Relaxed point defects in BeZnCd2Se4 (I-4)

Each is one defect in a periodic cell, named by the atoms that it adds and removes. Nearby atoms may have rearranged, and its site needn't be the most stable one. Unless it was free, the lattice is the bulk crystal's, which may come from another functional.

One Se vacancy (Be6Cd12Se23Zn6, charge +2), relaxed in r2SCAN:
47
Lattice="2.9094 -8.7283 -5.6324 2.9094 8.7283 -5.6324 8.7283 -2.9094 5.6324" pbc="T T T"
Zn 5.812 -2.903 -8.481
Se 4.301 -4.102 -6.97
Se 7.401 -1.7 -6.988
Se 4.283 1.729 -6.969
Cd 5.468 -0.326 -5.963
Cd 5.793 -5.841 -5.622
Be 8.717 -2.907 -5.601
Be 2.925 2.901 -5.597
Se 4.097 -7.386 -4.329
Se 7.537 -4.295 -4.321
Se 13.338 -4.26 -4.299
Se 9.9 -1.467 -4.326
Se 4.145 4.31 -4.335
Se 4.036 -1.598 -4.243
Cd 5.811 -8.692 -2.857
Zn 2.934 -5.862 -2.86
Cd 5.829 -2.936 -2.873
Cd 11.613 -2.887 -2.865
Zn 8.779 -5.815 -2.849
Zn 2.859 0.019 -2.812
Cd 5.495 3.193 -2.462
Zn 9.005 -0.377 -2.424
Se 10.272 -10.441 -1.35
Se 7.213 -7.02 -1.364
Se 4.43 -4.62 -1.34
Se 10.286 -4.607 -1.344
Se 7.148 -1.275 -1.289
Se 1.345 -1.211 -1.346
Se 4.455 1.151 -1.33
Se 10.314 1.233 -1.291
Se 7.236 4.668 -1.295
Be 6.142 -5.456 -0.361
Cd 8.78 -8.717 -0.013
Be 11.625 -5.851 -0.02
Cd 2.942 -2.842 -0.009
Be 5.842 0.009 0.032
Be 11.617 5.803 -0.029
Cd 8.757 -2.957 0.067
Cd 8.726 2.906 0.051
Se 10.459 -7.215 1.317
Se 10.443 -1.352 1.333
Se 4.622 -1.338 1.336
Se 7.046 1.352 1.332
Se 6.995 -4.504 1.372
Cd 8.788 -5.852 2.784
Zn 5.821 -2.862 2.787
Cd 8.743 0.004 2.835

One Se vacancy (Be6Cd12Se23Zn6, charge -2), relaxed in r2SCAN:
47
Lattice="2.9094 -8.7283 -5.6324 2.9094 8.7283 -5.6324 8.7283 -2.9094 5.6324" pbc="T T T"
Zn 5.889 -2.957 -8.471
Cd 8.617 -0.046 -8.401
Zn 5.784 2.871 -8.449
Se 4.262 -4.136 -6.98
Se 4.198 1.711 -7.047
Se 7.223 -1.648 -6.883
Cd 5.896 -5.858 -5.731
Be 8.684 -2.88 -5.704
Be 14.515 -2.939 -5.607
Cd 11.586 -0.083 -5.555
Be 3.051 2.951 -5.552
Cd 5.746 5.776 -5.489
Cd 5.807 0.264 -5.307
Se 4.121 -7.34 -4.332
Se 7.497 -4.278 -4.302
Se 13.309 -4.284 -4.278
Se 4.019 -1.646 -4.283
Se 9.729 -1.432 -4.294
Se 4.303 4.111 -4.095
Cd 6.535 2.051 -3.387
Cd 11.527 -2.818 -2.916
Zn 8.649 0.594 -2.915
Zn 8.732 -5.821 -2.845
Cd 5.826 -2.847 -2.799
Zn 2.966 -0.041 -2.764
Cd 11.627 2.864 -2.752
Zn 8.618 5.784 -2.747
Se 10.257 -4.602 -1.358
Se 7.22 -1.151 -1.352
Se 4.556 1.21 -1.405
Se 7.031 4.537 -1.429
Se 10.248 -10.46 -1.331
Se 7.172 -7.042 -1.329
Se 4.438 -4.62 -1.293
Se 1.365 -1.219 -1.286
Se 10.367 1.236 -1.151
Be 6.057 -5.567 -0.183
Cd 8.658 2.966 -0.09
Be 11.596 -5.861 -0.012
Cd 8.757 -2.823 -0.022
Be 5.79 -0.031 -0.026
Se 10.382 -7.218 1.318
Se 7.015 1.347 1.332
Se 7.055 -4.415 1.361
Se 10.499 -1.384 1.368
Se 4.582 -1.35 1.372
Cd 8.732 -0.03 2.794

One Se vacancy (Be6Cd12Se23Zn6, charge -1, atomic moments summing to 0.5 μB), relaxed in r2SCAN:
47
Lattice="2.9094 -8.7283 -5.6324 2.9094 8.7283 -5.6324 8.7283 -2.9094 5.6324" pbc="T T T"
Zn 5.892 -2.95 -8.464
Zn 5.781 2.871 -8.468
Cd 8.63 -0.019 -8.43
Se 4.274 -4.118 -6.982
Se 4.27 1.701 -6.968
Se 7.269 -1.635 -6.883
Cd 5.88 -5.833 -5.714
Be 8.703 -2.886 -5.686
Be 14.509 -2.937 -5.623
Cd 11.6 -0.038 -5.561
Be 2.999 2.945 -5.577
Cd 5.733 5.785 -5.505
Cd 5.977 0.277 -5.304
Se 4.109 -7.341 -4.344
Se 7.515 -4.269 -4.308
Se 13.318 -4.288 -4.279
Se 4.081 -1.542 -4.328
Se 9.765 -1.428 -4.268
Se 4.273 4.109 -4.129
Cd 6.486 2.128 -3.189
Zn 8.757 -5.811 -2.861
Cd 5.794 -2.863 -2.857
Cd 11.587 -2.814 -2.865
Zn 2.937 -0.032 -2.772
Zn 8.468 0.304 -2.813
Cd 11.627 2.852 -2.775
Zn 8.618 5.79 -2.758
Se 7.184 -7.023 -1.357
Se 10.275 -4.598 -1.362
Se 4.521 1.201 -1.383
Se 7.05 4.518 -1.429
Se 10.226 -10.454 -1.327
Se 4.418 -4.594 -1.333
Se 1.345 -1.227 -1.309
Se 7.166 -1.237 -1.291
Se 10.289 1.187 -1.266
Be 6.093 -5.482 -0.308
Cd 8.689 2.951 -0.072
Be 11.639 -5.818 -0.021
Cd 8.778 -2.878 0.016
Be 5.765 -0.03 0
Se 10.419 -7.186 1.313
Se 7.019 1.347 1.318
Se 7.016 -4.45 1.354
Se 4.568 -1.361 1.372
Se 10.467 -1.365 1.371
Cd 8.714 -0.014 2.818

One Be vacancy (Be5Cd12Se24Zn6, charge -2), relaxed in r2SCAN:
47
Lattice="2.9094 -8.7283 -5.6324 2.9094 8.7283 -5.6324 8.7283 -2.9094 5.6324" pbc="T T T"
Zn 5.717 -2.922 -8.456
Se 7.378 -1.734 -6.994
Se 4.276 1.719 -6.984
Se 4.268 -4.178 -6.941
Cd 5.847 0.005 -5.699
Be 2.913 -2.954 -5.637
Be 8.745 -2.905 -5.642
Cd 5.789 -5.881 -5.526
Se 4.158 -1.554 -4.353
Se 4.086 -7.376 -4.288
Se 7.538 -4.27 -4.301
Se 13.366 -4.296 -4.291
Se 9.941 -1.546 -4.285
Se 7.522 1.546 -4.302
Se 4.106 4.275 -4.304
Cd 11.69 -2.973 -2.85
Cd 5.784 -8.662 -2.844
Zn 3.001 -5.834 -2.839
Zn 8.726 -5.814 -2.796
Cd 5.821 -2.912 -2.816
Zn 2.909 -0.087 -2.821
Zn 8.744 0.004 -2.813
Cd 5.812 2.936 -2.813
Se 1.368 -1.163 -1.364
Se 4.451 1.213 -1.359
Se 10.245 -10.467 -1.341
Se 7.187 -7.009 -1.301
Se 4.464 -4.592 -1.297
Se 10.267 -4.615 -1.306
Se 7.186 -1.199 -1.324
Se 10.274 1.217 -1.34
Se 7.195 4.614 -1.331
Cd 8.768 -8.772 -0.073
Cd 2.834 -2.862 -0.09
Be 5.832 -5.799 0.018
Be 5.784 0.011 -0.012
Be 11.635 -0.005 -0.01
Cd 8.722 -2.912 0.052
Cd 8.765 2.938 0.09
Se 10.437 -7.204 1.33
Se 10.445 -1.363 1.339
Se 4.562 -1.349 1.289
Se 6.998 1.373 1.325
Se 7.003 -4.446 1.37
Cd 8.8 -5.78 2.839
Zn 5.801 -2.802 2.816
Cd 8.652 -0.059 2.85

One interstitial Se atom (Be6Cd12Se25Zn6, charge -2), loosely relaxed in r2SCAN:
49
Lattice="2.9094 -8.7283 -5.6324 2.9094 8.7283 -5.6324 8.7283 -2.9094 5.6324" pbc="T T T"
Zn 5.76 -2.909 -8.627
Cd 8.75 0.042 -8.344
Se 4.337 -4.11 -7.058
Se 7.316 -1.768 -7.058
Se 4.425 1.616 -6.888
Cd 5.767 -5.851 -5.671
Be 8.579 -3.032 -5.711
Be 3.079 -2.889 -5.704
Cd 5.923 -0.071 -5.611
Be 8.67 2.918 -5.505
Cd 5.834 5.784 -5.538
Cd 11.612 0.023 -5.252
Se 9.722 -1.758 -4.398
Se 4.104 4.234 -4.371
Se 4.142 -7.359 -4.259
Se 7.404 -4.327 -4.287
Se 13.288 -4.119 -4.286
Se 4.262 -1.615 -4.281
Se 7.502 1.525 -4.207
Se 9.559 -7.291 -4.099
Cd 5.709 2.843 -2.852
Zn 2.911 -5.802 -2.806
Cd 11.568 -2.777 -2.777
Zn 8.717 -0.036 -2.769
Cd 5.878 -2.914 -2.689
Zn 2.973 -0.228 -2.748
Zn 8.534 -5.756 -2.623
Se 10.983 0.64 -2.547
Se 7.057 4.634 -1.447
Se 10.285 -10.264 -1.288
Se 4.456 -4.626 -1.265
Se 10.288 -4.605 -1.324
Se 4.421 1.14 -1.315
Se 1.351 -1.233 -1.213
Se 7.187 -1.183 -1.226
Se 7.127 -7.03 -1.107
Be 11.519 0.095 -0.224
Be 11.593 -11.549 0.008
Cd 8.778 -2.901 0.093
Be 5.747 0.049 0.096
Se 9.583 0.999 0.182
Cd 8.378 3.189 0.217
Se 10.68 -7.063 1.273
Se 6.969 -4.375 1.4
Se 10.611 -1.646 1.429
Se 4.569 -1.362 1.394
Cd 8.794 0.074 2.569
Cd 8.825 -5.677 2.734
Zn 5.855 -2.803 2.927

One interstitial Se atom (Be6Cd12Se25Zn6, charge -1, atomic moments summing to 0.7 μB), loosely relaxed in r2SCAN:
49
Lattice="2.9094 -8.7283 -5.6324 2.9094 8.7283 -5.6324 8.7283 -2.9094 5.6324" pbc="T T T"
Zn 5.789 -2.904 -8.543
Cd 8.731 0.029 -8.385
Zn 5.793 2.9 -8.404
Se 4.3 -4.123 -7.055
Se 7.339 -1.753 -7.014
Se 4.389 1.612 -6.84
Cd 5.777 -5.83 -5.657
Be 8.639 -2.996 -5.689
Be 3.006 -2.918 -5.702
Cd 5.893 -0.092 -5.58
Cd 5.823 5.779 -5.561
Be 8.673 2.91 -5.542
Cd 11.61 0.007 -5.395
Se 9.804 -1.698 -4.367
Se 4.124 -7.34 -4.26
Se 7.459 -4.322 -4.294
Se 4.185 -1.63 -4.277
Se 4.097 4.247 -4.321
Se 13.331 -4.129 -4.235
Se 7.499 1.533 -4.23
Zn 8.703 -0.023 -2.803
Cd 5.739 2.849 -2.826
Zn 8.579 -5.783 -2.655
Cd 5.839 -2.956 -2.74
Cd 11.588 -2.8 -2.74
Zn 2.974 -0.176 -2.73
Se 10.947 0.767 -2.384
Se 7.085 4.64 -1.425
Se 10.286 -10.323 -1.3
Se 4.436 -4.639 -1.278
Se 10.269 -4.609 -1.312
Se 7.155 -1.213 -1.293
Se 4.438 1.159 -1.296
Se 7.126 -7.035 -1.166
Se 1.361 -1.217 -1.219
Be 11.564 0.033 -0.051
Be 11.61 -11.561 0.02
Cd 8.752 -2.874 0.049
Se 9.534 0.989 -0.046
Be 5.779 0.016 0.069
Cd 8.45 3.256 0.26
Se 10.594 -7.136 1.275
Se 6.958 -4.364 1.353
Se 10.565 -1.588 1.446
Se 4.574 -1.364 1.375
Se 6.765 1.405 1.51
Cd 8.771 0.019 2.629
Cd 8.839 -5.596 2.678
Zn 5.841 -2.819 2.896

One interstitial Zn atom (Be6Cd12Se24Zn7, charge +2), relaxed in r2SCAN:
49
Lattice="2.9094 -8.7283 -5.6324 2.9094 8.7283 -5.6324 8.7283 -2.9094 5.6324" pbc="T T T"
Cd 8.723 0.003 -8.431
Zn 5.813 2.881 -8.444
Zn 5.813 -2.922 -8.287
Se 4.27 1.699 -6.952
Se 4.25 -4.15 -6.941
Se 7.373 -1.694 -6.932
Be 8.718 2.889 -5.657
Be 2.9 -8.682 -5.611
Cd 5.799 -5.817 -5.583
Be 8.699 -2.915 -5.605
Cd 5.787 -0.03 -5.622
Se 4.105 -7.382 -4.278
Se 7.531 -4.29 -4.294
Se 4.117 -1.597 -4.295
Se 9.922 -1.529 -4.302
Se 7.478 1.563 -4.324
Se 4.12 4.267 -4.26
Se 13.312 -4.279 -4.243
Zn 3.003 0.016 -2.913
Zn 8.594 -0.043 -2.919
Zn 8.684 -5.836 -2.8
Cd 5.854 -2.918 -2.808
Cd 11.479 -2.839 -2.679
Cd 5.899 2.825 -2.68
Se 4.474 -4.654 -1.373
Se 10.276 -10.464 -1.326
Se 7.172 -7.039 -1.315
Se 10.248 -4.665 -1.316
Se 1.347 -1.267 -1.306
Se 7.193 -1.191 -1.319
Se 4.403 1.178 -1.309
Se 10.261 1.235 -1.307
Se 7.162 4.662 -1.334
Zn 11.611 2.902 -0.091
Cd 8.728 -8.747 -0.03
Be 11.632 -5.844 -0.002
Cd 3.101 -2.942 0.023
Cd 8.714 -2.936 -0.012
Be 11.623 -0.078 0.017
Be 5.808 -0.015 -0.003
Cd 8.528 2.926 0.07
Se 10.46 -7.246 1.303
Se 6.968 -4.439 1.303
Se 10.411 -1.399 1.339
Se 4.635 -1.344 1.371
Se 6.974 1.319 1.382
Cd 8.723 -5.836 2.57
Zn 5.832 -2.908 2.82
Cd 8.72 -0.025 2.832

Cd in place of one Se atom (Be6Cd13Se23Zn6, charge +4), relaxed in r2SCAN:
48
Lattice="2.9094 -8.7283 -5.6324 2.9094 8.7283 -5.6324 8.7283 -2.9094 5.6324" pbc="T T T"
Zn 5.599 -2.95 -8.612
Se 7.355 -1.633 -6.973
Se 4.296 -4.076 -6.937
Se 4.299 1.795 -6.914
Cd 5.317 -0.318 -5.886
Cd 5.798 -5.861 -5.658
Be 8.696 -2.93 -5.585
Cd 8.555 0.277 -5.641
Be 2.906 2.931 -5.542
Se 4.038 -7.334 -4.355
Se 7.493 -4.276 -4.323
Se 13.252 -4.202 -4.325
Se 4.126 4.352 -4.3
Se 3.995 -1.635 -4.182
Se 9.925 -1.475 -4.235
Cd 5.823 -8.688 -3.133
Zn 8.97 -5.641 -3.011
Zn 2.939 -5.824 -2.839
Cd 5.806 -2.941 -2.828
Zn 2.837 0.022 -2.785
Cd 11.714 -2.92 -2.674
Cd 5.46 3.206 -2.438
Zn 9.018 -0.373 -2.265
Se 10.287 -10.468 -1.4
Se 7.254 -6.984 -1.391
Se 4.42 -4.632 -1.302
Se 10.246 -4.58 -1.276
Se 7.128 -1.286 -1.261
Se 1.338 -1.199 -1.314
Se 4.458 1.14 -1.33
Se 7.193 4.697 -1.279
Se 10.323 1.269 -1.24
Be 6.175 -5.373 -0.367
Cd 8.962 -8.751 -0.007
Be 11.609 -5.852 0.008
Cd 2.917 -2.845 -0.016
Be 5.834 0.021 0.028
Cd 8.671 2.917 0.024
Cd 8.71 -2.927 0.157
Se 4.655 -1.383 1.299
Se 10.453 -7.179 1.368
Se 6.972 -4.524 1.416
Se 10.448 -1.351 1.356
Se 7.051 1.334 1.351
Cd 8.78 -5.827 2.828
Zn 5.79 -2.885 2.804
Cd 8.776 0.014 2.85
Be 8.695 -2.916 5.592

Cd in place of one Se atom (Be6Cd13Se23Zn6, charge -2), relaxed in r2SCAN:
48
Lattice="2.9094 -8.7283 -5.6324 2.9094 8.7283 -5.6324 8.7283 -2.9094 5.6324" pbc="T T T"
Zn 5.91 -2.943 -8.482
Cd 8.642 0.008 -8.393
Se 4.226 1.772 -7.063
Se 4.269 -4.131 -7.022
Se 7.225 -1.62 -6.927
Be 8.723 -2.841 -5.798
Cd 5.824 -5.806 -5.656
Cd 11.55 -0.03 -5.723
Cd 5.845 5.691 -5.581
Be 3.075 2.922 -5.518
Cd 5.703 0.346 -5.296
Cd 8.21 1.245 -4.591
Se 7.559 -4.229 -4.419
Se 4.011 -1.61 -4.354
Se 9.742 -1.406 -4.4
Se 4.092 -7.356 -4.345
Se 13.335 -4.238 -4.252
Se 4.326 4.118 -4.104
Zn 8.888 -5.756 -3.055
Cd 11.533 -2.717 -2.962
Cd 6.101 2.121 -2.963
Zn 2.898 -5.794 -2.868
Cd 5.848 -2.843 -2.945
Cd 11.575 2.792 -2.855
Zn 8.706 5.709 -2.821
Zn 2.891 -0.151 -2.747
Zn 8.226 0.674 -2.065
Se 7.38 -6.961 -1.64
Se 10.319 -4.555 -1.455
Se 7.082 4.532 -1.454
Se 10.268 -10.495 -1.365
Se 4.53 -4.601 -1.448
Se 1.322 -1.342 -1.297
Se 7.143 -1.344 -1.189
Se 4.358 1.056 -1.204
Se 10.409 1.235 -1.09
Be 6.078 -5.776 -0.324
Be 11.595 -5.837 -0.093
Cd 8.738 3.048 -0.053
Be 11.625 5.769 -0.012
Cd 8.853 -2.927 0.081
Be 5.748 -0.139 0.075
Se 10.382 -7.219 1.222
Se 7.116 1.293 1.23
Se 7.084 -4.474 1.264
Se 4.553 -1.429 1.429
Se 10.553 -1.398 1.4
Cd 8.749 -0.06 2.793

Cd in place of one Se atom (Be6Cd13Se23Zn6, charge -4), relaxed in r2SCAN:
48
Lattice="2.9094 -8.7283 -5.6324 2.9094 8.7283 -5.6324 8.7283 -2.9094 5.6324" pbc="T T T"
Zn 5.932 -3.023 -8.477
Cd 8.676 0.068 -8.354
Se 4.246 -4.149 -7.007
Se 7.438 -1.81 -7.024
Se 4.398 1.687 -6.909
Be 8.83 -2.97 -5.696
Cd 5.743 -5.885 -5.647
Be 3.091 2.908 -5.556
Cd 5.866 5.724 -5.564
Cd 6.116 -0.057 -5.241
Cd 10.35 0.671 -4.763
Cd 7.859 1.835 -4.569
Se 7.499 -4.319 -4.479
Se 3.904 -1.568 -4.456
Se 4.041 -7.373 -4.288
Se 13.446 -4.336 -4.282
Se 4.304 4.129 -4.155
Se 9.817 -1.854 -4.098
Cd 5.927 -2.637 -3.139
Zn 8.835 -5.774 -3.039
Zn 2.791 -5.736 -2.862
Cd 11.535 2.859 -2.862
Cd 11.813 -2.856 -2.837
Zn 2.871 -0.126 -2.799
Zn 8.361 0.252 -2.69
Cd 6.175 2.483 -2.68
Se 4.465 -4.324 -1.674
Se 7.241 -6.806 -1.617
Se 10.32 -4.63 -1.457
Se 1.333 -1.31 -1.307
Se 4.364 1.064 -1.252
Se 7.294 4.597 -1.317
Se 10.203 -10.412 -1.186
Se 7.151 -1.31 -1.207
Se 10.395 1.126 -1.179
Be 5.882 -5.477 -0.453
Be 11.481 -5.923 -0.058
Cd 8.932 -2.887 0.015
Cd 8.829 2.891 -0.038
Be 5.767 -0.11 0.054
Se 10.22 -7.301 1.184
Se 7.095 -4.316 1.211
Se 7.104 1.29 1.256
Se 4.578 -1.382 1.438
Se 10.531 -1.328 1.417
Zn 5.928 -2.898 2.861
Cd 8.658 -0.128 2.887
Be 8.708 -2.934 5.581

Cd in place of one Se atom (Be6Cd13Se23Zn6, charge +3, atomic moments summing to 0.5 μB), relaxed in r2SCAN:
48
Lattice="2.9094 -8.7283 -5.6324 2.9094 8.7283 -5.6324 8.7283 -2.9094 5.6324" pbc="T T T"
Zn 5.733 -2.887 -8.496
Se 4.302 -4.09 -6.952
Se 7.379 -1.643 -6.962
Se 4.271 1.786 -6.96
Cd 5.461 -0.171 -5.771
Cd 5.798 -5.85 -5.641
Be 8.71 -2.916 -5.621
Be 2.902 2.932 -5.579
Cd 8.253 0.58 -5.228
Se 4.08 -7.373 -4.341
Se 7.521 -4.281 -4.328
Se 13.298 -4.239 -4.312
Se 9.939 -1.48 -4.311
Se 4.122 4.341 -4.313
Se 4.023 -1.608 -4.226
Cd 5.822 -8.728 -2.99
Zn 2.939 -5.848 -2.864
Zn 8.852 -5.731 -2.918
Cd 5.818 -2.935 -2.861
Zn 2.849 0.011 -2.801
Cd 11.682 -2.924 -2.743
Cd 5.511 3.154 -2.509
Zn 8.973 -0.348 -2.393
Se 10.295 -10.468 -1.394
Se 7.21 -7.05 -1.359
Se 4.429 -4.624 -1.343
Se 10.254 -4.599 -1.307
Se 7.136 -1.282 -1.281
Se 1.345 -1.212 -1.332
Se 4.453 1.148 -1.334
Se 10.297 1.253 -1.285
Se 7.208 4.662 -1.301
Be 6.129 -5.441 -0.346
Cd 8.906 -8.746 -0.031
Be 11.628 -5.846 -0.016
Cd 2.927 -2.861 -0.019
Be 5.831 0.013 0.023
Cd 8.691 2.906 0.046
Be 11.615 5.801 -0.034
Cd 8.736 -2.929 0.105
Se 10.464 -7.19 1.336
Se 4.643 -1.378 1.305
Se 10.45 -1.35 1.342
Se 6.992 -4.514 1.379
Se 7.033 1.338 1.353
Cd 8.785 -5.839 2.805
Zn 5.803 -2.891 2.792
Cd 8.772 0.014 2.838

Cd in place of one Se atom (Be6Cd13Se23Zn6, charge -1, atomic moments summing to 0.5 μB), relaxed in r2SCAN:
48
Lattice="2.9094 -8.7283 -5.6324 2.9094 8.7283 -5.6324 8.7283 -2.9094 5.6324" pbc="T T T"
Zn 5.92 -3.049 -8.544
Cd 8.655 0.011 -8.429
Se 4.227 1.737 -7.076
Se 4.282 -4.129 -7.027
Se 7.302 -1.748 -7.046
Cd 5.84 -5.807 -5.671
Be 8.729 -2.808 -5.704
Cd 11.573 -0.046 -5.691
Cd 5.747 0.061 -5.646
Cd 5.822 5.703 -5.572
Be 3.053 2.868 -5.542
Cd 7.916 1.243 -4.654
Se 4.106 -7.351 -4.352
Se 7.557 -4.234 -4.389
Se 4.036 -1.577 -4.365
Se 9.703 -1.306 -4.33
Se 13.371 -4.243 -4.221
Se 4.365 4.025 -4.138
Zn 8.836 -5.775 -2.99
Cd 11.501 -2.731 -2.974
Zn 2.893 -5.805 -2.888
Cd 5.849 -2.832 -2.947
Zn 2.899 -0.097 -2.777
Cd 11.616 2.827 -2.845
Zn 8.727 5.757 -2.819
Cd 6.288 2.421 -2.652
Zn 8.243 0.627 -2.114
Se 7.312 -6.979 -1.548
Se 4.487 -4.571 -1.467
Se 10.282 -10.482 -1.35
Se 10.311 -4.568 -1.447
Se 1.35 -1.309 -1.306
Se 4.407 1.097 -1.267
Se 7.188 4.636 -1.304
Se 7.142 -1.333 -1.193
Se 10.399 1.225 -1.138
Be 6 -5.711 -0.327
Be 11.613 -5.829 -0.094
Cd 8.785 2.999 0.035
Be 11.638 5.768 -0.005
Cd 8.809 -2.971 0.065
Be 5.746 -0.122 0.06
Se 10.393 -7.204 1.226
Se 7.02 -4.515 1.29
Se 7.078 1.308 1.262
Se 4.56 -1.423 1.406
Se 10.499 -1.407 1.372
Cd 8.74 -0.045 2.799

Cd in place of one Se atom (Be6Cd13Se23Zn6, charge -3, atomic moments summing to 0.5 μB), loosely relaxed in r2SCAN:
48
Lattice="2.9094 -8.7283 -5.6324 2.9094 8.7283 -5.6324 8.7283 -2.9094 5.6324" pbc="T T T"
Zn 5.946 -3.027 -8.463
Cd 8.672 0.018 -8.382
Se 4.252 -4.147 -7.008
Se 7.346 -1.734 -6.966
Se 4.24 1.765 -7.031
Be 8.763 -2.946 -5.722
Cd 5.753 -5.863 -5.633
Cd 5.902 0.228 -5.482
Be 3.05 2.925 -5.516
Cd 5.845 5.712 -5.547
Cd 10.538 0.701 -4.87
Se 7.511 -4.307 -4.454
Cd 7.953 1.644 -4.55
Se 4.034 -1.534 -4.433
Se 4.051 -7.379 -4.298
Se 13.442 -4.336 -4.27
Se 9.772 -1.75 -4.173
Se 4.33 4.09 -4.12
Zn 8.887 -5.763 -3.053
Cd 5.897 -2.753 -3.038
Zn 2.815 -5.748 -2.902
Cd 11.718 -2.869 -2.926
Zn 2.904 -0.12 -2.798
Cd 11.574 2.897 -2.831
Zn 8.799 5.796 -2.755
Cd 6.184 2.324 -2.711
Zn 8.541 0.293 -2.52
Se 7.285 -6.855 -1.685
Se 4.455 -4.438 -1.579
Se 10.321 -4.594 -1.433
Se 7.19 4.554 -1.375
Se 1.361 -1.294 -1.293
Se 10.172 -10.438 -1.183
Se 7.159 -1.298 -1.232
Se 4.365 1.065 -1.222
Se 10.402 1.222 -1.114
Be 5.962 -5.604 -0.453
Be 11.561 -5.857 -0.069
Cd 8.866 -2.896 0.035
Cd 8.767 2.964 -0.008
Be 11.605 5.794 -0.047
Be 5.77 -0.12 0.064
Se 10.284 -7.217 1.198
Se 7.058 -4.38 1.233
Se 7.121 1.274 1.262
Se 4.583 -1.412 1.432
Se 10.507 -1.355 1.421
Cd 8.65 -0.141 2.92

Zn in place of one Se atom (Be6Cd12Se23Zn7, charge +2), loosely relaxed in r2SCAN:
48
Lattice="2.9094 -8.7283 -5.6324 2.9094 8.7283 -5.6324 8.7283 -2.9094 5.6324" pbc="T T T"
Zn 5.815 -2.897 -8.449
Se 4.292 -4.103 -6.967
Se 7.379 -1.675 -6.955
Se 4.281 1.737 -6.96
Cd 5.596 -0.175 -5.788
Cd 5.809 -5.829 -5.639
Be 8.698 -2.911 -5.614
Be 2.916 2.91 -5.603
Se 4.102 -7.377 -4.336
Se 7.532 -4.295 -4.309
Se 13.335 -4.272 -4.293
Se 9.904 -1.493 -4.321
Zn 7.722 1.607 -4.333
Se 4.139 4.296 -4.315
Se 4.054 -1.581 -4.249
Cd 5.795 -8.708 -2.86
Zn 2.922 -5.862 -2.866
Cd 5.822 -2.933 -2.865
Zn 8.768 -5.816 -2.843
Cd 11.627 -2.899 -2.832
Zn 2.865 0.008 -2.805
Cd 5.661 3.007 -2.659
Zn 8.886 -0.27 -2.536
Se 10.267 -10.444 -1.347
Se 7.186 -7.034 -1.34
Se 4.411 -4.616 -1.338
Se 10.273 -4.615 -1.336
Se 7.137 -1.267 -1.288
Se 1.336 -1.206 -1.343
Se 4.452 1.158 -1.331
Se 10.278 1.228 -1.309
Se 7.192 4.624 -1.321
Be 6.102 -5.471 -0.333
Cd 8.783 -8.728 -0.001
Be 11.635 -5.84 -0.02
Cd 8.767 -2.929 0.046
Cd 2.91 -2.846 0.004
Be 5.819 0.004 0.031
Be 11.61 5.802 -0.018
Cd 8.709 2.91 0.052
Se 10.455 -7.197 1.322
Se 4.61 -1.349 1.34
Se 10.445 -1.35 1.341
Se 7.029 1.345 1.343
Se 6.986 -4.483 1.37
Cd 8.772 -5.848 2.8
Zn 5.79 -2.868 2.822
Cd 8.74 0.002 2.837

Zn in place of one Se atom (Be6Cd12Se23Zn7, charge +4), relaxed in r2SCAN:
48
Lattice="2.9094 -8.7283 -5.6324 2.9094 8.7283 -5.6324 8.7283 -2.9094 5.6324" pbc="T T T"
Zn 5.601 -2.975 -8.641
Se 4.299 -4.05 -6.938
Se 7.381 -1.609 -6.933
Se 4.278 1.799 -6.932
Cd 5.398 -0.244 -5.852
Zn 8.928 -0.104 -5.918
Cd 5.792 -5.841 -5.661
Be 2.895 2.931 -5.554
Be 8.686 -2.96 -5.549
Se 4.009 -7.302 -4.376
Se 7.478 -4.293 -4.287
Se 13.268 -4.206 -4.331
Se 4.136 4.338 -4.314
Se 4.02 -1.598 -4.2
Se 9.912 -1.47 -4.223
Cd 5.783 -8.657 -3.178
Zn 8.943 -5.682 -2.982
Zn 2.934 -5.815 -2.819
Cd 5.791 -2.925 -2.817
Zn 2.839 0.028 -2.794
Zn 8.669 5.863 -2.812
Cd 11.723 -2.951 -2.67
Cd 5.467 3.204 -2.441
Zn 8.974 -0.322 -2.3
Se 10.278 -10.453 -1.402
Se 7.172 -7.05 -1.3
Se 4.414 -4.619 -1.298
Se 10.217 -4.583 -1.273
Se 7.114 -1.262 -1.267
Se 1.336 -1.185 -1.32
Se 4.443 1.155 -1.324
Se 10.315 1.276 -1.251
Se 7.186 4.692 -1.26
Be 6.099 -5.426 -0.291
Cd 9.023 -8.733 0.04
Be 11.616 -5.817 0.009
Cd 2.911 -2.836 -0.023
Be 5.822 0.032 0.029
Cd 8.67 2.911 0.029
Cd 8.683 -2.908 0.148
Se 4.636 -1.364 1.306
Se 10.473 -7.134 1.398
Se 6.95 -4.495 1.426
Se 10.438 -1.346 1.351
Se 7.044 1.333 1.357
Cd 8.753 -5.8 2.829
Cd 8.783 0.026 2.852
Be 8.689 -2.908 5.58

Zn in place of one Se atom (Be6Cd12Se23Zn7, charge -2), relaxed in r2SCAN:
48
Lattice="2.9094 -8.7283 -5.6324 2.9094 8.7283 -5.6324 8.7283 -2.9094 5.6324" pbc="T T T"
Zn 5.901 -2.945 -8.464
Cd 8.646 0.001 -8.388
Se 4.191 1.802 -7.06
Se 4.252 -4.109 -6.993
Se 7.23 -1.621 -6.906
Be 8.696 -2.841 -5.74
Cd 11.536 -0.002 -5.652
Cd 5.809 -5.78 -5.63
Be 14.515 -2.94 -5.616
Be 3.036 2.96 -5.514
Cd 5.813 5.696 -5.546
Cd 5.766 0.404 -5.357
Zn 8.04 1.45 -4.625
Se 7.532 -4.219 -4.365
Se 4.031 -1.537 -4.357
Se 4.086 -7.344 -4.318
Se 9.708 -1.359 -4.32
Se 13.319 -4.237 -4.237
Se 4.3 4.118 -4.082
Zn 8.848 -5.76 -2.992
Cd 5.821 -2.798 -2.907
Cd 11.52 -2.731 -2.935
Cd 6.174 1.999 -2.906
Zn 2.891 -5.772 -2.849
Cd 11.577 2.842 -2.821
Zn 8.674 5.719 -2.782
Zn 2.881 -0.104 -2.746
Zn 8.474 0.464 -2.446
Se 7.34 -6.972 -1.576
Se 4.508 -4.568 -1.433
Se 10.289 -4.541 -1.415
Se 7.057 4.527 -1.417
Se 10.231 -10.473 -1.32
Se 1.325 -1.3 -1.273
Se 7.172 -1.276 -1.217
Se 4.358 1.088 -1.189
Se 10.369 1.267 -1.1
Be 6.013 -5.793 -0.287
Be 11.596 -5.797 -0.059
Cd 8.706 3.03 -0.03
Cd 8.79 -2.913 0.096
Be 5.763 -0.108 0.078
Se 10.381 -7.179 1.256
Se 7.037 -4.474 1.297
Se 7.085 1.32 1.269
Se 4.561 -1.419 1.423
Se 10.504 -1.372 1.407
Cd 8.717 -0.04 2.83
